Relaxed point defects in SiN2 (Pa-3)

Each is one defect in a periodic cell, named by the atoms that it adds and removes. Nearby atoms may have rearranged, and its site needn't be the most stable one. Unless it was free, the lattice is the bulk crystal's, which may come from another functional.

V in place of one Si atom (N72Si35V, charge +1), loosely relaxed in r2SCAN:
108
Lattice="0 -4.4401 -8.8802 -8.8802 0 4.4401 -4.4401 8.8802 0" pbc="T T T"
N -2.628 -2.652 -7.092
N -4.01 -0.433 -7.086
N -3.997 3.989 -7.056
Si -4.439 -2.22 -6.659
Si -6.653 0 -6.659
Si -2.218 0.002 -6.662
Si -4.437 2.198 -6.66
Si -6.682 4.429 -6.625
N -4.862 4.865 -6.261
N -4.862 -4.015 -6.234
N -6.23 -1.796 -6.235
N -1.786 -1.799 -6.238
N -4.86 0.416 -6.236
N -6.234 2.639 -6.238
N -7.059 -4.022 -4.857
N -4.008 -1.8 -4.867
N -8.439 -1.748 -4.878
N -7.074 0.431 -4.865
N -2.64 0.422 -4.866
N -8.452 2.646 -4.867
N -4.012 2.638 -4.864
N -7.079 4.861 -4.862
Si -6.638 -2.209 -4.436
Si -2.215 -2.226 -4.441
Si -8.871 0.029 -4.443
Si -4.435 -0.004 -4.444
Si -11.108 2.222 -4.444
Si -6.654 2.214 -4.438
Si -8.877 4.435 -4.437
Si -4.43 4.429 -4.429
N -4.856 -2.648 -4.014
N -9.29 -2.516 -4.009
N -10.673 -0.415 -4.016
N -6.227 -0.422 -4.013
N -1.789 -0.432 -4.024
N -9.302 1.799 -4.015
N -4.859 1.789 -4.012
N -10.669 4.016 -4.018
N -6.227 4.009 -4.018
N -4.86 6.228 -4.019
N -7.083 -2.644 -2.646
N -8.446 -0.414 -2.644
N -4.013 -0.433 -2.644
N -11.521 1.793 -2.646
N -7.079 1.793 -2.645
N -2.632 1.78 -2.64
N -8.45 4.011 -2.647
N -4.009 4.005 -2.643
N -7.081 6.228 -2.648
Si -8.861 -2.19 -2.192
Si -6.655 0.002 -2.22
Si -2.238 -0.026 -2.247
Si -8.877 2.221 -2.223
Si -4.438 2.213 -2.223
Si -11.083 4.436 -2.218
Si -6.656 4.431 -2.223
Si -4.434 6.64 -2.22
Si -8.878 6.652 -2.221
N -6.231 -1.796 -1.796
N -9.301 0.428 -1.797
N -4.857 0.42 -1.792
N -10.671 2.641 -1.797
N -6.229 2.641 -1.796
N -1.783 2.629 -1.791
N -9.299 4.861 -1.797
N -4.863 4.852 -1.797
N -6.233 7.077 -1.796
N -8.449 -1.799 -0.424
N -7.081 0.425 -0.428
N -2.611 0.416 -0.427
N -8.452 2.644 -0.427
N -4.014 2.637 -0.427
N -11.523 4.86 -0.425
N -7.084 4.851 -0.428
N -2.645 4.865 -0.428
N -8.457 7.078 -0.43
N -4.015 7.05 -0.438
Si -8.873 0.001 -0.016
Si -4.459 -0.01 0.003
V -0.163 0.119 0.017
Si -11.096 2.217 -0.005
Si -6.657 2.218 -0.004
Si -2.247 2.258 -0.001
Si -8.88 4.437 -0.005
Si -4.44 4.436 -0.001
Si -6.676 6.612 -0.002
Si -11.093 6.654 -0.001
N -6.234 -0.428 0.422
N -9.3 1.794 0.422
N -4.858 1.787 0.427
N -10.672 4.008 0.425
N -6.233 4.005 0.425
N -9.305 6.232 0.423
N -4.866 6.215 0.422
N -6.329 8.382 0.465
N -8.44 -0.433 1.765
N -7.082 1.794 1.799
N -8.452 4.024 1.792
N -11.52 6.232 1.79
N -7.086 6.224 1.8
N -8.459 8.454 1.798
Si -6.647 -0.005 2.218
Si -8.863 2.257 2.194
Si -11.097 4.443 2.218
Si -8.881 6.656 2.221
N -9.265 0.393 2.58
N -9.304 4.87 2.642
N -10.675 7.084 2.641

V in place of one Si atom (N72Si35V, charge -1, atomic moments summing to 1.8 μB), loosely relaxed in r2SCAN:
108
Lattice="0 -4.4401 -8.8802 -8.8802 0 4.4401 -4.4401 8.8802 0" pbc="T T T"
N -2.645 -2.648 -7.078
N -4.012 -0.432 -7.083
N -3.975 3.976 -6.977
Si -4.439 -2.224 -6.659
Si -2.217 -0.004 -6.664
Si -4.43 2.218 -6.656
Si -6.661 4.43 -6.664
N -4.859 -4.017 -6.239
N -6.232 -1.786 -6.243
N -1.799 -1.796 -6.227
N -4.861 0.418 -6.233
N -6.231 2.635 -6.233
N -4.863 4.856 -6.201
N -6.978 -3.981 -4.901
N -8.457 -1.763 -4.869
N -4.01 -1.797 -4.864
N -7.077 0.428 -4.866
N -2.645 0.424 -4.87
N -8.446 2.64 -4.868
N -4.014 2.633 -4.853
N -7.084 4.861 -4.861
Si -6.654 -2.226 -4.447
Si -2.217 -2.221 -4.44
Si -8.875 0.002 -4.443
Si -4.437 -0.004 -4.441
Si -11.099 2.215 -4.45
Si -6.654 2.215 -4.441
Si -8.873 4.437 -4.439
Si -4.439 4.438 -4.435
N -4.854 -2.643 -4.008
N -9.337 -2.54 -3.98
N -10.675 -0.424 -4.016
N -6.23 -0.427 -4.017
N -1.797 -0.431 -4.026
N -9.296 1.791 -4.017
N -4.863 1.787 -4.005
N -10.637 4.012 -4.021
N -6.235 4.01 -4.011
N -4.862 6.236 -4.012
N -7.084 -2.649 -2.647
N -8.446 -0.418 -2.642
N -4.016 -0.426 -2.647
N -11.515 1.791 -2.647
N -7.082 1.793 -2.646
N -2.652 1.8 -2.647
N -8.445 4.014 -2.642
N -4.016 4.009 -2.647
N -7.081 6.234 -2.644
Si -8.884 -2.22 -2.224
Si -6.658 -0.003 -2.224
Si -2.216 0.005 -2.226
Si -8.877 2.22 -2.224
Si -4.439 2.216 -2.219
Si -11.1 4.432 -2.217
Si -6.657 4.439 -2.219
Si -8.878 6.658 -2.221
Si -4.432 6.656 -2.219
N -6.234 -1.798 -1.798
N -9.3 0.427 -1.796
N -4.871 0.423 -1.8
N -10.663 2.637 -1.794
N -6.234 2.643 -1.796
N -1.801 2.646 -1.795
N -9.299 4.862 -1.795
N -4.869 4.854 -1.801
N -6.232 7.086 -1.795
N -3.978 6.977 -0.463
N -8.453 -1.799 -0.431
N -7.08 0.427 -0.432
N -2.678 0.424 -0.422
N -4.019 2.645 -0.425
N -8.452 2.65 -0.438
N -11.519 4.867 -0.417
N -7.085 4.864 -0.426
N -2.64 4.86 -0.426
N -8.461 7.079 -0.434
Si -8.876 -0.002 -0.007
Si -4.443 -0.001 -0.004
Si -11.098 2.218 -0.001
Si -6.661 2.221 -0.001
Si -2.216 2.221 0.007
Si -8.878 4.441 -0.001
Si -4.44 4.434 0.001
Si -11.098 6.657 -0.002
Si -6.661 6.662 0.004
N -6.231 -0.425 0.419
N -9.301 1.804 0.409
N -4.869 1.796 0.426
N -10.67 4.013 0.428
N -6.239 4.008 0.423
N -9.305 6.234 0.422
N -4.858 6.199 0.426
N -6.338 8.417 0.458
N -8.452 -0.42 1.758
N -7.085 1.802 1.791
N -8.454 4.018 1.791
N -11.517 6.232 1.785
N -7.084 6.223 1.801
N -8.457 8.453 1.797
Si -6.655 0.007 2.221
Si -8.887 2.217 2.213
Si -11.098 4.44 2.222
Si -6.657 4.438 2.218
Si -8.877 6.661 2.217
N -9.34 0.46 2.534
N -9.303 4.869 2.64
N -10.671 7.085 2.636
V -13.318 8.878 4.439

V in place of one Si atom (N72Si35V, charge -3, atomic moments summing to 1.8 μB), loosely relaxed in r2SCAN:
108
Lattice="0 -4.4401 -8.8802 -8.8802 0 4.4401 -4.4401 8.8802 0" pbc="T T T"
N -2.652 -2.639 -7.069
N -4.012 -0.426 -7.072
N -4.025 3.867 -6.908
Si -2.208 0 -6.659
Si -6.651 4.427 -6.662
Si -4.437 -2.222 -6.644
Si -6.663 -0.006 -6.645
Si -4.445 2.194 -6.628
N -4.831 -4.011 -6.239
N -6.238 -1.779 -6.228
N -1.795 -1.795 -6.22
N -4.863 0.415 -6.217
N -6.238 2.62 -6.204
N -4.891 4.811 -6.18
N -6.907 -4.021 -5.009
N -8.507 -1.744 -4.89
N -2.64 0.428 -4.863
N -8.438 2.638 -4.859
N -4.015 -1.794 -4.845
N -7.073 0.422 -4.848
N -4.017 2.624 -4.829
N -7.086 4.866 -4.847
Si -11.106 2.228 -4.459
Si -6.694 -2.281 -4.417
Si -2.213 -2.213 -4.425
Si -8.873 0.005 -4.436
Si -4.438 -0.011 -4.413
Si -6.656 2.209 -4.417
Si -8.869 4.444 -4.429
Si -4.44 4.45 -4.43
V -8.739 -4.299 -4.303
N -10.622 3.988 -4.066
N -4.86 -2.639 -3.984
N -9.451 -2.469 -4.023
N -10.691 -0.397 -4.016
N -6.235 -0.448 -3.999
N -1.787 -0.421 -4.017
N -9.293 1.791 -4.012
N -4.865 1.786 -3.983
N -6.239 4.015 -3.992
N -4.855 6.248 -4.01
N -7.409 -2.971 -2.966
N -2.648 1.819 -2.654
N -8.431 -0.423 -2.64
N -3.989 -0.39 -2.631
N -11.513 1.785 -2.642
N -7.078 1.791 -2.629
N -8.45 4.025 -2.632
N -4.017 4.023 -2.643
N -7.083 6.252 -2.631
Si -8.864 -2.254 -2.278
Si -11.16 4.454 -2.254
Si -4.501 -2.177 -2.173
Si -6.617 -0.07 -2.177
Si -2.191 0.019 -2.199
Si -8.873 2.223 -2.218
Si -4.434 2.228 -2.213
Si -6.665 4.459 -2.209
Si -4.42 6.689 -2.206
N -9.289 0.425 -1.795
N -4.823 0.484 -1.786
N -10.664 2.643 -1.799
N -6.234 2.654 -1.786
N -1.812 2.675 -1.809
N -9.321 4.874 -1.797
N -4.867 4.871 -1.796
N -6.221 7.099 -1.787
N -6.067 -1.63 -1.632
N -8.447 -1.8 -0.449
N -2.66 0.436 -0.408
N -7.071 0.451 -0.401
N -8.454 2.66 -0.432
N -4.022 2.668 -0.417
N -11.523 4.886 -0.429
N -7.079 4.875 -0.418
N -2.648 4.885 -0.428
N -3.973 7.023 -0.443
N -8.394 7.086 -0.387
Si -11.059 6.699 -0.075
Si -8.866 -0.003 -0.006
Si -4.428 0 -0.004
Si -11.099 2.23 -0.003
Si -6.66 2.23 0.008
Si -2.243 2.249 -0.006
Si -8.882 4.459 -0.006
Si -4.442 4.456 0.004
Si -6.632 6.692 0.021
N -9.304 1.81 0.412
N -4.865 1.814 0.435
N -10.674 4.03 0.417
N -6.235 4.019 0.431
N -9.27 6.243 0.44
N -4.851 6.212 0.431
N -6.22 -0.379 0.468
N -6.284 8.448 0.473
N -8.451 -0.408 1.765
N -7.085 1.818 1.794
N -8.457 4.025 1.791
N -11.507 6.241 1.765
N -7.077 6.217 1.819
N -8.432 8.458 1.803
Si -6.632 0.002 2.2
Si -8.893 2.221 2.22
Si -11.097 4.462 2.209
Si -8.869 6.662 2.219
N -9.32 0.474 2.572
N -9.303 4.878 2.641
N -10.656 7.078 2.622

V in place of one Si atom (N72Si35V, charge -2, atomic moments summing to 2.6 μB), loosely relaxed in r2SCAN:
108
Lattice="0 -4.4401 -8.8802 -8.8802 0 4.4401 -4.4401 8.8802 0" pbc="T T T"
N -2.649 -2.648 -7.075
N -4.012 -0.433 -7.081
N -3.965 3.957 -6.952
Si -4.438 -2.226 -6.658
Si -2.217 -0.004 -6.666
Si -4.427 2.231 -6.663
Si -6.654 4.427 -6.678
N -4.858 -4.017 -6.241
N -6.231 -1.782 -6.246
N -1.802 -1.795 -6.224
N -4.861 0.421 -6.233
N -6.232 2.631 -6.229
N -4.861 4.853 -6.191
N -6.951 -3.969 -4.919
N -8.46 -1.754 -4.866
N -4.009 -1.795 -4.862
N -7.075 0.429 -4.865
N -2.646 0.423 -4.871
N -8.446 2.638 -4.867
N -7.084 4.861 -4.862
N -4.014 2.63 -4.847
Si -6.665 -2.241 -4.451
Si -11.115 2.222 -4.453
Si -2.213 -2.22 -4.44
Si -8.876 0 -4.443
Si -4.437 -0.005 -4.44
Si -6.654 2.215 -4.442
Si -8.875 4.438 -4.44
Si -4.439 4.44 -4.436
N -4.849 -2.64 -4.004
N -9.354 -2.516 -3.968
N -10.677 -0.423 -4.016
N -6.231 -0.43 -4.016
N -1.798 -0.433 -4.029
N -9.299 1.791 -4.018
N -4.864 1.785 -4
N -10.628 4.014 -4.024
N -6.237 4.01 -4.009
N -4.861 6.238 -4.007
N -7.089 -2.655 -2.652
N -8.442 -0.414 -2.641
N -4.014 -0.426 -2.647
N -11.511 1.787 -2.646
N -7.082 1.794 -2.647
N -2.656 1.803 -2.648
N -8.443 4.016 -2.641
N -4.018 4.008 -2.647
N -7.08 6.234 -2.645
Si -8.889 -2.231 -2.239
Si -6.659 -0.004 -2.225
Si -2.199 0.01 -2.215
Si -8.878 2.221 -2.225
Si -4.438 2.215 -2.217
Si -11.116 4.426 -2.228
Si -6.657 4.44 -2.218
Si -8.878 6.658 -2.221
Si -4.426 6.667 -2.204
N -6.235 -1.798 -1.798
N -9.298 0.428 -1.796
N -4.872 0.421 -1.801
N -10.66 2.634 -1.795
N -6.233 2.642 -1.796
N -1.804 2.65 -1.796
N -9.302 4.863 -1.796
N -4.873 4.851 -1.802
N -6.226 7.091 -1.791
N -3.961 6.952 -0.474
N -8.454 -1.802 -0.436
N -7.078 0.427 -0.433
N -2.688 0.422 -0.419
N -4.016 2.645 -0.425
N -8.452 2.651 -0.442
N -11.518 4.87 -0.414
N -7.085 4.867 -0.426
N -2.638 4.859 -0.426
N -8.466 7.077 -0.438
Si -8.876 -0.004 -0.007
Si -4.441 -0.002 -0.002
Si -11.098 2.218 -0.001
Si -6.661 2.221 -0.001
Si -2.2 2.214 0.011
Si -8.878 4.441 -0.003
Si -4.44 4.436 0
Si -11.102 6.657 -0.002
Si -6.65 6.677 0.009
N -6.231 -0.424 0.42
N -9.301 1.807 0.405
N -4.869 1.798 0.425
N -10.67 4.013 0.429
N -6.241 4.007 0.422
N -9.307 6.232 0.42
N -4.855 6.19 0.423
N -6.365 8.405 0.476
N -8.454 -0.416 1.748
N -7.083 1.806 1.786
N -8.455 4.016 1.79
N -11.513 6.231 1.781
N -7.084 6.218 1.804
N -8.458 8.453 1.799
Si -6.662 0.009 2.235
Si -8.889 2.205 2.22
Si -11.099 4.44 2.223
Si -6.658 4.438 2.219
Si -8.877 6.662 2.216
N -9.35 0.479 2.509
N -9.303 4.869 2.638
N -10.667 7.084 2.633
V -13.318 8.878 4.439

V in place of one Si atom (N72Si35V, atomic moments summing to 0.9 μB), loosely relaxed in r2SCAN:
108
Lattice="0 -4.4401 -8.8802 -8.8802 0 4.4401 -4.4401 8.8802 0" pbc="T T T"
N -2.639 -2.648 -7.083
N -4.011 -0.432 -7.085
N -3.994 3.99 -7.008
Si -4.438 -2.223 -6.661
Si -2.217 -0.002 -6.663
Si -4.436 2.206 -6.65
Si -6.666 4.434 -6.652
N -4.859 -4.017 -6.238
N -6.231 -1.79 -6.239
N -1.794 -1.796 -6.232
N -4.862 0.417 -6.235
N -6.232 2.639 -6.237
N -4.861 4.86 -6.214
N -7.001 -3.989 -4.884
N -8.454 -1.77 -4.869
N -4.009 -1.797 -4.866
N -7.079 0.429 -4.867
N -2.645 0.425 -4.871
N -8.448 2.643 -4.868
N -4.014 2.637 -4.858
N -7.081 4.862 -4.862
Si -6.646 -2.212 -4.441
Si -2.217 -2.221 -4.441
Si -8.874 0.005 -4.443
Si -4.437 -0.003 -4.442
Si -11.088 2.208 -4.445
Si -6.655 2.216 -4.44
Si -8.869 4.438 -4.439
Si -4.438 4.437 -4.434
N -9.316 -2.568 -3.997
N -4.854 -2.644 -4.011
N -10.673 -0.424 -4.016
N -6.231 -0.424 -4.016
N -1.795 -0.428 -4.025
N -9.297 1.794 -4.016
N -4.862 1.789 -4.01
N -10.65 4.012 -4.017
N -6.233 4.01 -4.012
N -4.862 6.234 -4.014
N -7.083 -2.647 -2.645
N -8.448 -0.42 -2.643
N -4.016 -0.427 -2.647
N -11.519 1.796 -2.647
N -7.082 1.793 -2.646
N -2.648 1.795 -2.647
N -8.448 4.014 -2.644
N -4.014 4.01 -2.646
N -7.082 6.233 -2.646
Si -8.878 -2.212 -2.214
Si -6.657 0 -2.222
Si -2.229 -0.002 -2.235
Si -8.875 2.22 -2.221
Si -4.441 2.217 -2.221
Si -11.087 4.438 -2.208
Si -6.658 4.437 -2.22
Si -4.438 6.649 -2.229
Si -8.877 6.658 -2.221
N -6.233 -1.797 -1.796
N -9.301 0.427 -1.797
N -4.868 0.423 -1.799
N -10.668 2.642 -1.796
N -6.234 2.643 -1.796
N -1.797 2.641 -1.796
N -9.299 4.863 -1.795
N -4.867 4.856 -1.799
N -6.233 7.084 -1.797
N -8.453 -1.798 -0.428
N -7.083 0.426 -0.43
N -2.666 0.424 -0.426
N -8.453 2.647 -0.433
N -4.018 2.642 -0.426
N -11.52 4.865 -0.418
N -7.085 4.86 -0.426
N -2.642 4.86 -0.426
N -4 7.005 -0.446
N -8.461 7.08 -0.431
Si -8.877 -0.001 -0.009
Si -4.447 -0.002 -0.004
Si -11.098 2.218 -0.001
Si -6.661 2.22 -0.002
Si -2.227 2.228 0.002
Si -8.878 4.439 0
Si -4.441 4.431 0.001
Si -6.669 6.648 -0.002
Si -11.098 6.657 -0.002
N -6.234 -0.426 0.42
N -9.302 1.8 0.415
N -4.867 1.794 0.426
N -10.671 4.011 0.428
N -6.237 4.008 0.424
N -9.306 6.233 0.423
N -4.861 6.206 0.427
N -6.315 8.425 0.441
N -8.454 -0.424 1.772
N -7.083 1.797 1.795
N -8.454 4.019 1.793
N -11.521 6.232 1.789
N -7.084 6.227 1.797
N -8.456 8.453 1.795
Si -6.649 0.002 2.21
Si -8.88 2.23 2.207
Si -11.098 4.439 2.221
Si -6.658 4.438 2.219
Si -8.877 6.659 2.218
N -9.321 0.447 2.565
N -9.305 4.868 2.642
N -10.676 7.085 2.64
V -13.318 8.878 4.439
